Relaxed structures: amorphous Al40Sn34In26 oxide

A learned potential made each cell by melting and quenching, and DFT then relaxed it at 0 K.

A cell of the glass, with its volume free (Al15In9O62Sn13), relaxed in r2SCAN+rVV10:
99
Lattice="10.6519 0 0 0 10.6519 0 0 0 10.6519" pbc="T T T"
O 6.792 5.834 0.049
Sn 0.965 1.941 0.062
O 7.032 10.046 0.339
Sn 6.396 1.37 0.524
Al 2.956 4.522 0.546
O 9.226 4.623 0.482
In 0.951 7.214 0.526
Al 3.262 10.178 0.631
O 6.828 3.272 0.85
O 4.961 8.626 0.784
O 2.507 8.567 0.869
Al 8.357 6.034 1.147
O 1.829 0.463 1.178
O 1.893 3.322 1.246
O 4.432 3.9 1.174
O 4.523 0.77 1.253
Al 5.982 4.78 1.297
Al 3.822 7.322 1.263
O 2.518 5.995 1.474
O 7.801 7.733 1.5
Al 6.49 8.878 1.537
O 9.438 10.175 1.817
O 10.067 6.576 1.89
O 10.482 2.292 1.993
In 8.557 3.133 2.002
O 5.032 6.159 2.228
O 7.355 1.275 2.377
O 7.497 5.097 2.507
Sn 9.431 8.324 2.546
In 3.958 2.314 2.563
In 0.424 0.351 2.896
Al 1.244 3.221 2.943
O 3.513 7.947 3.186
O 6.242 9.285 3.229
O 0.584 8.866 3.294
O 2.013 1.652 3.578
O 2.834 3.905 3.603
Sn 3.7 5.651 3.643
O 5.61 3.127 3.653
Al 1.91 8.088 4.025
O 0.238 3.958 4.232
O 8.433 7.932 4.209
O 4.496 0.737 4.282
Sn 6.689 1.58 4.266
O 8.267 3.016 4.341
Sn 4.501 9.371 4.318
O 1.908 6.387 4.405
In 6.898 4.711 4.521
O 10.191 0.767 4.704
Al 7.172 9.08 4.906
O 4.871 5.184 5.202
O 7.383 0.12 5.259
O 2.607 9.106 5.26
In 2.796 1.468 5.507
Sn 9.891 2.532 5.533
Sn 0.729 5.358 5.676
O 5.611 8.569 5.654
Al 8.669 7.114 5.786
O 7.683 5.738 6.09
O 10.37 6.992 6.18
O 6.301 2.927 6.417
O 7.954 8.507 6.507
O 1.024 1.807 6.634
Al 4.898 4.04 6.622
O 10.365 4.1 6.817
O 2.326 5.143 6.88
O 3.368 0.082 6.977
O 3.687 2.759 6.971
O 8.93 1.683 7.125
Al 2.571 9.179 7.056
O 0.885 9.256 7.523
In 10.418 0.33 7.639
Al 7.124 9.322 7.811
O 6.22 0.206 7.904
O 5.081 5.256 7.939
O 3.557 8.02 7.926
In 1.675 3.338 8.003
Sn 7.218 2.07 8.117
In 10.228 7.804 8.404
Sn 4.173 1.059 8.486
Sn 3.099 6.143 8.501
O 8.777 9.642 8.5
O 7.765 3.96 8.651
Sn 6.88 5.881 8.668
O 6.302 7.995 8.732
O 8.928 6.164 8.805
O 1.2 6.664 9.161
O 2.438 1.755 9.289
O 5.511 2.181 9.405
O 0.092 3.305 9.416
Al 9.341 4.404 9.393
O 2.772 4.449 9.484
Al 4.703 8.377 9.508
O 3.951 10.037 9.618
O 10.637 0.508 9.743
O 8.095 1.431 9.954
O 4.101 6.788 10.132
O 10.037 8.426 10.457
Sn 9.006 10.216 10.452

A cell of the glass, with its volume free (Al14In10O60Sn12), relaxed in r2SCAN+rVV10:
96
Lattice="10.5248 0 0 0 10.5248 0 0 0 10.5248" pbc="T T T"
O 2.259 1.684 0.407
In 2.652 7.369 0.515
O 9.752 7.29 0.588
O 1.831 9.35 0.702
Al 7.208 0.712 0.9
Sn 10.027 9.25 0.987
O 0.006 3.401 1.136
O 4.505 8.349 1.209
O 8.129 9.752 1.232
O 0.149 0.602 1.412
O 7.906 2.396 1.575
Sn 5.955 6.902 1.562
O 2.613 4.274 1.726
O 5.23 3.203 1.826
O 7.329 5.293 1.765
Al 1.932 0.791 2.028
O 3.73 0.461 2.248
Al 6.889 3.676 2.32
In 8.947 6.538 2.475
O 6.446 0.253 2.564
Sn 9.696 2.017 2.557
O 2.598 7.673 2.724
Al 3.619 9.24 2.687
Al 3.971 4.213 2.819
O 4.811 5.797 2.805
O 7.171 7.803 2.784
O 9.752 8.601 2.922
Al 7.718 9.531 3.035
In 1.041 4.293 3.119
O 0.378 6.229 3.098
Sn 5.145 1.556 3.227
O 1.185 1.927 3.3
O 1.86 9.969 3.364
O 8.86 0.475 3.549
O 9.526 3.714 3.689
O 3.691 2.795 3.857
Sn 0.925 8.05 3.926
O 6.61 3.011 3.951
O 4.639 8.838 4.08
O 2.684 5.022 4.338
In 3.848 6.885 4.469
O 8.694 6.234 4.556
Al 1.242 0.587 4.676
O 7.497 9.17 4.913
Al 9.117 4.652 5.184
O 5.103 1.225 5.291
O 0.339 9.538 5.26
O 1.878 7.192 5.516
Sn 9.077 10.475 5.475
O 10.461 1.511 5.557
Al 3.507 2.463 5.597
In 7.127 6.971 5.567
O 2.639 0.862 5.723
In 5.53 9.742 5.856
Sn 6.527 2.81 6.033
Al 1.82 5.207 5.964
O 5.18 6.514 6.019
O 7.58 1.1 6.101
O 0.1 4.636 6.082
O 7.726 4.363 6.198
O 4.712 3.578 6.317
O 2.19 3.399 6.387
O 3.743 9.04 6.722
Sn 0.427 2.718 7.143
Al 2.637 10.4 7.202
O 2.675 5.928 7.374
O 9.11 9.892 7.389
O 7.703 7.371 7.472
Al 2.757 7.723 7.48
In 4.421 4.982 7.814
O 1.554 9.056 7.822
O 9.11 2.376 7.904
O 6.261 9.849 7.891
O 1.365 1.081 7.96
O 6.234 2.173 8.046
Sn 7.723 0.756 8.141
Al 10.323 8.833 8.103
O 10.327 7.153 8.37
O 3.535 0.173 8.839
Sn 7.409 6.181 8.925
O 0.588 3.607 8.999
O 5.998 4.881 9.054
O 3.609 7.685 9.143
O 3.556 3.612 9.338
In 4.709 1.936 9.467
In 5.129 9.13 9.529
O 10.33 9.8 9.614
Sn 1.629 0.19 9.714
O 8.922 5.158 9.734
Al 10.362 6.238 9.802
In 9.199 3.077 9.911
O 8.227 1.196 10.009
O 6.539 7.465 10.243
O 1.458 5.792 10.384
O 5.714 0.469 10.491
Sn 1.892 3.724 10.483

A cell of the glass, with its volume free (Al16In10O65Sn13), relaxed in r2SCAN+rVV10:
104
Lattice="10.7629 0 0 0 10.7629 0 0 0 10.7629" pbc="T T T"
O 0.743 0.392 0.151
O 3.949 10.332 0.184
O 8.595 1.173 0.258
Sn 9.602 7.045 0.267
O 2.012 5.538 0.81
In 6.106 6.747 0.843
O 9.375 4.863 0.933
O 1.693 2.864 0.982
Sn 3.38 4.039 1.194
O 4.635 2.393 1.316
Al 1.901 7.294 1.399
O 3.831 7.523 1.365
O 8.064 7.586 1.385
Al 3.79 9.285 1.512
O 0.149 7.247 1.817
O 9.838 10.293 1.835
Al 0.848 10.465 1.787
O 4.86 5.166 1.985
O 2.058 9.236 2.038
O 7.57 3.072 2.066
O 6.668 0.583 2.238
Sn 8.663 1.121 2.29
O 10.146 2.601 2.287
Al 1.205 2.56 2.759
O 5.949 7.538 2.774
Sn 5.836 2.433 2.946
O 1.475 0.808 2.97
Sn 9.111 4.231 2.985
O 4.61 9.733 2.995
Sn 4.201 6.641 3.233
O 2.198 6.837 3.213
O 2.736 3.515 3.257
O 7.658 5.57 3.357
Sn 7.911 7.596 3.385
O 10.618 5.288 3.689
Al 0.449 6.977 3.768
Al 6.09 10.475 3.758
O 4.412 1.289 4.003
O 7.615 9.504 4.026
O 9.809 8.12 4.087
In 2.924 10.422 4.059
O 9.333 0.811 4.316
O 5.403 3.778 4.39
O 6.827 1.431 4.541
O 0.669 2.729 4.484
O 8.381 3.602 4.828
Al 9.444 9.743 4.854
Sn 3.534 2.748 5.081
O 4.649 6.179 5.085
Sn 6.725 5.164 5.194
O 7.122 7.233 5.245
Al 0.415 1.208 5.336
O 2.896 8.807 5.335
In 0.948 4.537 5.359
Al 8.46 1.951 5.52
O 0.308 10.193 5.474
O 1.049 6.638 5.603
O 5.697 10.159 5.606
O 2.266 1.049 5.69
Al 6.894 8.851 5.948
Al 5.916 1.114 6.093
O 2.794 4.068 6.337
O 8.487 9.573 6.37
In 3.361 7.017 6.497
O 10.037 1.887 6.579
O 4.718 2.233 6.715
O 7.415 1.484 6.883
In 1.994 9.854 6.866
O 10.621 4.497 7.116
O 7.092 4.912 7.099
O 9.147 6.985 7.163
Sn 0.225 6.412 7.599
O 6.433 8.314 7.593
Al 10.196 3.025 7.935
O 4.753 5.868 7.917
O 2.157 6.156 8.008
O 0.469 8.499 7.965
O 3.613 8.684 7.976
In 4.068 3.751 8.14
Sn 9.104 8.741 8.099
Sn 6.736 6.387 8.414
Al 5.191 9.045 8.702
O 1.62 10.655 8.719
In 7.668 1.215 8.873
O 8.804 3.059 8.968
O 9.138 10.529 8.976
O 5.83 10.676 9.014
O 0.704 2.762 9.156
O 3.333 1.975 9.405
O 8.171 7.574 9.506
Al 1.133 9.131 9.539
O 10.599 5.981 9.623
In 3.421 6.612 9.615
Al 1.679 1.389 9.703
O 6.245 2.479 9.801
O 5.338 7.68 9.873
O 3.861 4.567 10.049
O 6.82 5.382 10.202
Sn 4.872 1.174 10.375
O 2.052 7.983 10.441
O 10.324 8.892 10.396
In 7.81 3.638 10.686
In 0.493 4.289 10.693
Al 9.733 10.587 10.696

A cell of the glass, with its volume free (Al14In10O62Sn13), relaxed in r2SCAN+rVV10:
99
Lattice="10.6337 0 0 0 10.6337 0 0 0 10.6337" pbc="T T T"
O 8.079 0.818 0.038
O 10.118 6.853 0.01
O 7.374 8.482 0.086
O 1.463 3.731 0.17
Sn 5.057 2.263 0.358
Sn 8.649 5.236 0.484
In 4.804 5.526 0.635
Sn 2.734 10.091 0.585
O 7.505 3.418 0.709
Sn 0.029 8.7 0.811
O 3.229 1.438 0.85
In 1.218 5.692 1.181
In 1.116 2.064 1.414
O 9.685 2.176 1.404
O 5.424 7.404 1.379
O 0.958 10.475 1.438
O 6.084 1.11 1.653
Al 7.25 7.943 1.745
O 4.8 3.711 1.844
O 10.045 4.916 1.974
O 7.785 6.251 2.04
O 9.056 8.664 2.11
Sn 7.863 2.04 2.221
O 3.145 5.685 2.253
O 1.003 7.6 2.262
O 3.753 9.666 2.405
Al 5.344 10.462 2.697
O 6.716 9.307 2.798
In 3.621 7.632 2.862
O 1.982 3.242 3.011
Al 3.56 4.106 3.056
O 7.601 3.536 3.49
Sn 8.892 5.161 3.63
Sn 8.59 9.648 3.77
O 8.291 0.926 3.92
O 5.174 0.924 4.022
Al 0.621 7.77 4
O 10.15 6.526 4.54
O 2.252 7.55 4.53
O 4.931 7.707 4.452
O 10.513 9.348 4.497
O 0.319 1.463 4.621
Al 1.16 3.092 4.603
O 4.337 4.267 4.626
O 10.048 3.879 4.742
O 7.244 5.738 4.688
In 6.258 3.842 5.123
Al 6.457 7.195 5.092
O 7.601 8.612 5.181
Sn 3.961 0.957 5.491
O 2.527 2.284 5.549
O 1.701 4.639 5.493
O 2.488 10.182 5.526
Al 0.786 10.609 5.467
In 9.37 2.023 5.902
In 3.511 8.299 5.948
Sn 0.151 5.467 6.344
O 7.558 2.844 6.378
O 4.908 10.058 6.508
In 3.353 3.906 6.623
O 4.998 2.287 6.666
O 5.954 7.398 6.784
O 8.928 5.922 6.93
Sn 6.794 9.284 6.926
O 0.033 0.335 7.022
O 0.702 7.486 7.226
O 10.058 3.523 7.316
O 6.148 4.748 7.292
O 7.484 0.461 7.479
O 3.576 5.828 7.494
Al 6.449 1.932 7.778
Sn 8.092 4.382 7.93
Al 5.293 6.156 7.879
O 8.459 8.722 7.927
O 3.366 8.413 7.978
O 2.192 3.242 8.323
O 0.738 5.381 8.471
In 9.572 7.145 8.569
In 4.139 10.339 8.57
Al 0.473 0.288 8.748
Sn 2.132 7.006 8.665
O 6.089 9.308 8.806
O 7.621 2.714 8.883
Al 0.421 3.51 8.865
O 2.171 0.115 9.238
O 5.324 1.372 9.169
O 10.507 1.8 9.416
O 7.873 5.875 9.372
O 5.265 6.69 9.528
Sn 8.013 9.978 9.456
Al 2.803 4.091 9.699
O 10.098 9.661 9.693
O 4.527 3.883 9.903
O 9.603 4.008 9.857
Al 8.895 2.356 10.238
O 2.752 5.83 10.222
Al 5.639 8.24 10.245
O 1.809 8.302 10.45
O 4.455 9.519 10.518

A cell of the glass, with its volume free (Al16In10O65Sn13), relaxed in r2SCAN+rVV10:
104
Lattice="10.6971 0 0 0 10.6971 0 0 0 10.6971" pbc="T T T"
O 2.191 6.211 0.31
O 10.284 5.62 0.395
O 4.877 1.361 0.492
O 10.386 10.003 0.568
O 4.914 6.539 0.732
Al 6.475 7.427 0.94
O 7.313 9.371 0.907
O 7.862 6.329 1.014
Al 2.676 9.514 0.977
O 2.222 0.493 1.072
Sn 4.584 3.172 1.136
Al 5.778 10.564 1.106
Al 7.808 2.405 1.629
O 1.012 3.168 1.636
Al 3.405 6.276 1.577
O 4.393 9.557 1.681
Sn 0.585 1.108 1.851
O 9.253 1.253 1.884
O 3.311 4.512 1.863
O 1.753 8.381 1.908
O 6.358 3.594 1.978
Sn 9.022 9.828 2.087
O 6.758 0.931 2.199
Sn 9.44 5.802 2.198
O 8.817 3.739 2.507
O 6.127 7.825 2.633
O 9.243 7.877 2.757
O 3.691 2.216 2.893
Al 2.324 3.39 2.947
O 0.045 10.268 3.199
O 3.434 6.918 3.257
O 0.354 5.195 3.409
Al 1.19 8.954 3.44
Al 7.039 4.199 3.537
Sn 4.496 8.734 3.533
O 8.06 5.725 3.713
O 1.277 2.016 3.77
O 2.751 9.721 3.925
O 7.827 9.861 3.896
Al 6.756 0.789 4.004
Sn 7.545 7.646 3.974
In 10.158 3.305 4.135
O 7.298 2.55 4.277
O 5.116 10.685 4.294
Sn 3.092 0.948 4.435
O 2.718 4.255 4.463
Sn 1.94 6.09 4.541
O 5.972 5.001 4.701
O 0.867 7.786 4.721
O 5.691 8.12 5.074
O 9.602 1.654 5.418
In 4.562 3.986 5.728
O 4.145 1.933 5.814
O 9.052 4.073 5.823
O 8.383 7.549 5.786
O 7.142 0.8 5.881
O 3.344 6.48 6.028
O 1.958 0.225 6.073
Al 7.994 2.477 6.063
In 8.133 9.688 6.118
O 1.005 5.608 6.328
In 7.589 5.49 6.532
O 10.082 9.683 6.55
In 5.259 0.391 6.704
Sn 0.222 0.871 6.663
In 10.532 7.52 6.657
O 6.56 3.485 6.82
Sn 4.767 7.69 6.815
O 3.969 9.449 7.025
O 1.089 2.628 7.305
Al 2.502 5.607 7.447
O 5.851 6.209 7.37
O 3.411 4.074 7.487
O 6.589 9.309 7.479
In 10.423 4.214 7.618
O 9.369 6.046 7.743
O 8.633 2.443 7.872
In 2.284 9.883 8.159
Al 2.598 2.701 8.327
O 1.095 8.084 8.261
O 3.307 1.052 8.529
O 5.92 1.39 8.455
O 3.541 6.753 8.531
O 0.481 0.239 8.639
Sn 6.776 3.138 8.849
O 1.291 5.41 8.81
O 7.369 4.999 9.013
O 9.095 8.413 9.246
O 8.675 0.202 9.336
In 5.313 5.859 9.432
Sn 7.256 9.384 9.38
Al 9.183 1.926 9.485
Al 2.095 7.235 9.546
Al 10.118 9.826 9.544
Al 4.688 0.857 9.556
O 10.411 3.18 9.658
In 8.741 6.374 9.765
O 6.623 7.53 9.824
O 2.611 3.169 10.036
O 5.19 3.821 9.981
O 2.678 8.896 10.038
O 5.479 10.056 10.03
O 7.827 2.452 10.527
Sn 1.137 4.358 10.622

A cell of the glass, with its volume free (Al15In9O62Sn13), relaxed in r2SCAN+rVV10:
99
Lattice="10.5097 0 0 0 10.5097 0 0 0 10.5097" pbc="T T T"
O 0.482 7.767 0.101
O 2.003 0.146 0.169
O 9.85 10.439 0.158
O 6.711 5.143 0.361
O 3.365 2.828 0.49
Al 8.343 0.811 0.576
O 7.327 9.918 0.935
O 3.717 5.899 0.969
Sn 9.672 6.635 1.196
Sn 0.793 9.44 1.239
O 5.232 8.224 1.376
O 5.409 1.015 1.606
O 0.991 2.493 1.606
O 8.302 2.091 1.735
In 2.144 4.316 1.746
O 5.206 3.693 1.871
O 0.95 5.944 1.99
In 7.037 4.513 2.343
O 2.34 8.527 2.343
Al 4.413 7.022 2.4
O 3.007 0.804 2.599
O 10.122 8.129 2.647
O 8.755 5.67 2.671
In 6.2 9.924 2.798
O 0.06 0.007 2.853
Sn 4.462 2.192 2.999
O 5.737 6.033 3.243
Sn 1.306 1.583 3.374
Al 8.648 2.073 3.421
O 7.6 8.493 3.432
O 2.779 3.389 3.56
O 3.194 6.206 3.555
Sn 1.344 7.165 3.55
Al 9.203 9.396 3.66
O 4.848 8.42 3.83
O 8.073 0.471 3.969
O 8.034 3.635 3.985
In 3.267 9.755 4.032
O 10.208 2.312 4.319
Al 9.161 5.09 4.317
O 5.142 0.783 4.386
O 5.23 3.323 4.572
O 0.282 5.859 4.648
Sn 6.452 7.308 4.657
Sn 3.971 4.862 4.837
O 2.046 0.652 5.01
O 1.966 8.398 5.013
O 8.031 6.149 5.277
O 9.522 9.169 5.371
Al 5.42 2.031 5.928
O 9.589 4.289 5.997
O 5.479 5.758 6.005
Al 10.18 2.608 6.091
O 2.486 5.024 6.15
In 7.943 10.462 6.109
O 6.79 8.552 6.187
Al 0.692 5.437 6.386
O 3.822 2.344 6.623
Al 2.45 1.143 6.663
O 1.229 2.396 6.762
O 6.741 3.038 6.77
Sn 7.606 4.85 6.834
O 4.019 7.574 6.9
O 6.159 0.697 6.965
O 9.136 1.514 6.957
In 9.156 7.885 6.96
Sn 2.165 8.335 7.001
O 0.62 7.11 7.065
O 3.299 10.108 7.119
In 5.259 9.36 7.453
Al 5.011 6.354 7.779
In 2.587 3.676 7.889
O 8.595 6.24 7.949
O 0.686 4.658 7.961
O 8.621 9.553 8.037
O 1.087 10.25 7.956
Al 7.222 2.495 8.45
O 6.34 5.312 8.408
O 8.43 3.822 8.635
Sn 9.854 0.519 8.66
O 3.814 5.289 8.802
O 5.762 7.786 8.773
O 2.823 1.61 8.946
O 2.554 8.309 9.024
Al 2.654 10.148 9.049
O 7.974 1.257 9.429
O 5.687 2.776 9.447
Al 10.315 4.029 9.356
O 0.203 2.263 9.488
Al 7.892 5.559 9.526
O 4.571 10.099 9.488
In 2.138 6.517 10.011
O 1.527 4.477 10.212
Sn 4.594 1.351 10.311
Sn 4.898 4.479 10.439
O 9.437 5.118 10.434
Al 1.68 1.975 10.496
O 8.109 7.236 10.488
Sn 6.53 8.399 10.461
